Relaxed surfaces of RuBe3 (Pmma)

Miller indices refer to the conventional cell with roughly a = 7.5 Å, b = 4.5 Å, c = 4.4 Å. A slab's termination, or an adsorbate's site, needn't be the most stable one. Unless it was free, the lattice is the bulk crystal's, which may come from another functional.

A (100) slab (96 Be and 32 Ru atoms), relaxed in r2SCAN:
128
Lattice="4.4873 0 0 0 17.5659 0 0 0 29.4551" pbc="T T F"
Be 0 1.378 7.21
Ru 2.244 1.275 7.331
Ru 2.244 14.569 7.274
Be 1.187 16.626 7.31
Be 3.301 16.626 7.31
Be 1.109 3.315 7.388
Be 3.379 3.315 7.388
Be 0 14.762 7.353
Be 2.244 4.579 8.972
Be 2.244 9.023 9.041
Be 2.244 13.246 9.016
Ru 0 4.355 9.11
Be 1.08 10.984 9.112
Be 3.407 10.984 9.112
Ru 0 13.165 9.089
Be 1.151 15.353 9.127
Be 3.336 15.353 9.127
Ru 0 17.517 9.102
Be 2.244 0.162 9.176
Be 1.12 2.156 9.176
Be 3.367 2.156 9.176
Be 1.054 6.57 9.158
Be 3.433 6.57 9.158
Ru 0 8.812 9.182
Ru 2.244 7.631 10.904
Ru 2.244 12.015 10.934
Be 1.131 0.956 11.016
Be 3.357 0.956 11.016
Be 0 2.906 10.974
Ru 2.244 3.276 10.976
Be 1.148 5.349 10.968
Be 3.339 5.349 10.968
Be 0 7.302 10.98
Be 1.137 9.717 10.97
Be 3.35 9.717 10.97
Be 0 11.663 10.989
Be 1.134 14.095 10.959
Be 3.353 14.095 10.959
Be 0 16.034 10.998
Ru 2.244 16.429 10.99
Be 1.118 6.579 12.838
Be 3.369 6.579 12.838
Be 2.244 8.709 12.835
Be 1.12 10.962 12.841
Be 3.368 10.962 12.841
Be 2.244 13.121 12.844
Ru 0 13.165 12.846
Be 1.12 2.194 12.857
Be 3.367 2.194 12.857
Ru 0 4.386 12.864
Be 2.244 4.358 12.858
Ru 0 8.776 12.859
Be 1.119 15.348 12.854
Be 3.368 15.348 12.854
Ru 0 17.55 12.869
Be 2.244 17.545 12.868
Ru 2.244 1.094 14.745
Be 0 1.521 14.733
Be 1.146 3.407 14.732
Be 3.341 3.407 14.732
Ru 2.244 5.487 14.732
Be 0 5.912 14.723
Be 1.148 7.794 14.721
Be 3.339 7.794 14.721
Ru 2.244 9.877 14.71
Be 0 10.304 14.722
Be 1.146 12.19 14.723
Be 3.341 12.19 14.723
Ru 2.244 14.27 14.723
Be 0 14.695 14.732
Be 1.148 16.577 14.734
Be 3.339 16.577 14.734
Be 1.12 2.179 16.614
Be 3.368 2.179 16.614
Be 2.244 4.338 16.611
Ru 0 4.382 16.609
Be 1.119 6.565 16.601
Be 3.368 6.565 16.601
Ru 0 8.767 16.586
Be 2.244 8.762 16.587
Be 1.12 10.977 16.598
Be 3.367 10.977 16.598
Be 2.244 13.141 16.597
Ru 0 13.169 16.592
Be 1.118 15.362 16.617
Be 3.369 15.362 16.617
Be 2.244 17.492 16.62
Ru 0 17.558 16.596
Be 1.131 9.738 18.439
Be 3.357 9.738 18.439
Be 1.137 0.934 18.485
Be 3.35 0.934 18.485
Be 0 2.88 18.466
Ru 2.244 3.232 18.521
Be 1.134 5.312 18.496
Be 3.353 5.312 18.496
Be 0 7.251 18.457
Ru 2.244 7.646 18.465
Be 0 11.689 18.481
Ru 2.244 12.059 18.479
Be 1.148 14.132 18.487
Be 3.339 14.132 18.487
Be 0 16.085 18.475
Ru 2.244 16.414 18.551
Ru 0 0.029 20.273
Be 1.08 2.201 20.343
Be 3.407 2.201 20.343
Be 1.151 6.57 20.328
Be 3.336 6.57 20.328
Be 2.244 8.945 20.279
Be 1.12 10.939 20.279
Be 3.367 10.939 20.279
Ru 0 13.138 20.345
Be 1.054 15.353 20.298
Be 3.433 15.353 20.298
Be 2.244 0.24 20.414
Ru 0 4.382 20.366
Be 2.244 4.464 20.44
Ru 0 8.735 20.353
Be 2.244 13.362 20.483
Be 0 5.979 22.103
Be 1.187 7.844 22.145
Be 3.301 7.844 22.145
Ru 2.244 10.058 22.124
Be 1.109 12.098 22.067
Be 3.379 12.098 22.067
Ru 2.244 5.786 22.181
Be 0 10.161 22.245
